Relaxed structures: P63/mmc Ti(0001) on I4/mmm Tb2O2Te(103)

9 cells of Ti(0001) on 2 of Tb2O2Te(103), with [4-510] along [010]; the film is strained by +2.0% and −1.8% in the plane and −0.1% along its normal. The learned potential PET-MAD placed the film on the substrate, for up to three pairs of terminations. DFT then relaxed up to 6 Å on each side of the interface, with the rest of the substrate held and the rest of the film rigid, and the same atoms of each slab alone.

The interface (O32Tb32Te16Ti45), relaxed in r2SCAN+rVV10:
125
Lattice="-7.8342 0 0 -1.9586 -8.5549 0 0 0 46.08" pbc="T T F"
O -7.833 -1.958 6.891
O -3.916 -1.958 6.891
Te -5.883 -6.799 7.54
Te -1.966 -6.799 7.54
Tb -5.879 -1.178 7.604
Tb -1.962 -1.178 7.604
Tb -7.835 -4.066 7.66
Tb -3.918 -4.066 7.66
O -5.876 -3.256 8.316
O -1.959 -3.256 8.316
O -7.834 -4.537 9.776
O -3.917 -4.537 9.776
Tb -7.836 -6.713 10.331
Tb -3.919 -6.713 10.331
Te -7.832 -0.951 10.373
Te -3.915 -0.951 10.373
Tb -5.877 -3.783 10.516
Tb -1.96 -3.783 10.516
O -5.876 -5.913 11.122
O -1.959 -5.913 11.122
O -7.834 -7.263 12.512
O -3.917 -7.263 12.512
Te -7.834 -3.658 13.224
Te -3.917 -3.658 13.224
Tb -5.876 -0.85 13.182
Tb -1.958 -0.85 13.182
Tb -5.876 -6.466 13.265
Tb -1.958 -6.466 13.265
O -7.834 -0.053 13.935
O -3.917 -0.053 13.935
O -5.876 -1.399 15.359
O -1.958 -1.399 15.359
Tb -5.876 -3.541 16.029
Tb -1.958 -3.541 16.029
Te -7.834 -6.349 16.071
Te -3.917 -6.349 16.071
Tb -7.834 -0.602 16.112
Tb -3.917 -0.602 16.112
O -7.834 -2.744 16.783
O -3.917 -2.744 16.783
O -5.876 -4.089 18.206
O -1.958 -4.089 18.206
Tb -5.876 -6.231 18.877
Tb -1.958 -6.231 18.877
Te -5.876 -0.484 18.918
Te -1.958 -0.484 18.918
Tb -7.834 -3.292 18.959
Tb -3.917 -3.292 18.959
O -7.834 -5.434 19.63
O -3.917 -5.434 19.63
O -5.876 -6.779 21.053
O -1.958 -6.779 21.053
Tb -7.834 -0.366 21.724
Tb -3.917 -0.366 21.724
Tb -7.834 -5.982 21.806
Tb -3.917 -5.982 21.806
Te -5.876 -3.174 21.765
Te -1.958 -3.174 21.765
O -7.834 -8.124 22.477
O -3.917 -8.124 22.477
O -7.838 -0.897 23.908
O -3.911 -0.887 23.914
Te -5.904 -5.885 24.628
Te -1.987 -5.919 24.601
Tb -7.843 -3.053 24.555
Tb -3.906 -3.039 24.55
Tb -5.882 -0.105 24.649
Tb -1.955 -0.114 24.654
O -5.873 -2.233 25.269
O -1.951 -2.238 25.34
O -7.803 -3.7 26.685
O -3.958 -3.618 26.691
Tb -3.994 -5.76 27.246
Tb -7.789 -5.816 27.352
Tb -1.947 -2.924 27.544
Tb -5.896 -2.842 27.452
Te -5.652 -8.391 27.656
Te -7.516 -0.112 27.736
O -2.014 -5.214 27.935
O -5.829 -4.925 28.636
Ti -2.223 -5.535 29.843
Ti -3.341 -8.502 29.994
Ti -5.366 -6.595 30.031
Ti -8.1 -7.546 30.181
Ti -7.423 -4.665 30.191
Ti -4.678 -3.822 30.214
Ti -4.068 -1.134 30.153
Ti -6.923 -1.78 30.262
Ti -1.879 -2.793 30.545
Ti -4.871 -8.305 32.294
Ti -2.054 -7.338 32.292
Ti -4.123 -5.462 32.305
Ti -6.962 -6.325 32.377
Ti -1.336 -4.572 32.448
Ti -6.402 -3.502 32.416
Ti -5.669 -0.626 32.41
Ti -3.639 -2.575 32.513
Ti -0.669 -1.498 32.465
Ti -3.166 -8.51 34.712
Ti -8.171 -7.559 34.712
Ti -5.342 -6.609 34.712
Ti -2.513 -5.658 34.712
Ti -7.519 -4.707 34.712
Ti -4.689 -3.757 34.712
Ti -1.861 -2.806 34.712
Ti -6.866 -1.856 34.712
Ti -4.037 -0.905 34.712
Ti -4.852 -8.275 37.065
Ti -2.023 -7.325 37.065
Ti -7.028 -6.374 37.065
Ti -4.199 -5.424 37.065
Ti -1.37 -4.473 37.065
Ti -6.375 -3.523 37.065
Ti -3.546 -2.572 37.065
Ti -0.717 -1.622 37.065
Ti -5.722 -0.671 37.065
Ti -3.176 -8.538 39.235
Ti -8.181 -7.587 39.235
Ti -5.352 -6.637 39.235
Ti -2.523 -5.686 39.235
Ti -7.529 -4.736 39.235
Ti -4.699 -3.785 39.235
Ti -1.871 -2.835 39.235
Ti -6.876 -1.884 39.235
Ti -4.047 -0.934 39.235

The strained slab of P63/mmc Ti(0001) alone (Ti45), relaxed in r2SCAN+rVV10:
45
Lattice="-7.8342 0 0 -1.9586 -8.5549 0 0 0 22.4" pbc="T T F"
Ti -3.16 -8.524 6.69
Ti -8.166 -7.574 6.696
Ti -5.335 -6.621 6.698
Ti -2.507 -5.673 6.695
Ti -7.512 -4.723 6.689
Ti -4.684 -3.77 6.694
Ti -1.853 -2.821 6.697
Ti -6.859 -1.871 6.694
Ti -4.027 -0.92 6.693
Ti -4.835 -8.307 8.856
Ti -2.011 -7.357 8.858
Ti -7.014 -6.403 8.858
Ti -4.182 -5.451 8.859
Ti -1.352 -4.504 8.856
Ti -6.361 -3.555 8.857
Ti -3.533 -2.603 8.859
Ti -0.701 -1.649 8.857
Ti -5.704 -0.702 8.856
Ti -3.158 -8.52 11.204
Ti -8.163 -7.569 11.204
Ti -5.334 -6.619 11.204
Ti -2.505 -5.668 11.204
Ti -7.51 -4.718 11.204
Ti -4.681 -3.767 11.204
Ti -1.852 -2.816 11.204
Ti -6.857 -1.866 11.204
Ti -4.028 -0.915 11.204
Ti -4.843 -8.285 13.557
Ti -2.014 -7.335 13.557
Ti -7.019 -6.384 13.557
Ti -4.19 -5.434 13.557
Ti -1.361 -4.483 13.557
Ti -6.367 -3.533 13.557
Ti -3.537 -2.582 13.557
Ti -0.708 -1.632 13.557
Ti -5.714 -0.681 13.557
Ti -3.168 -8.548 15.727
Ti -8.173 -7.597 15.727
Ti -5.344 -6.647 15.727
Ti -2.515 -5.696 15.727
Ti -7.52 -4.746 15.727
Ti -4.691 -3.795 15.727
Ti -1.862 -2.845 15.727
Ti -6.867 -1.894 15.727
Ti -4.038 -0.944 15.727
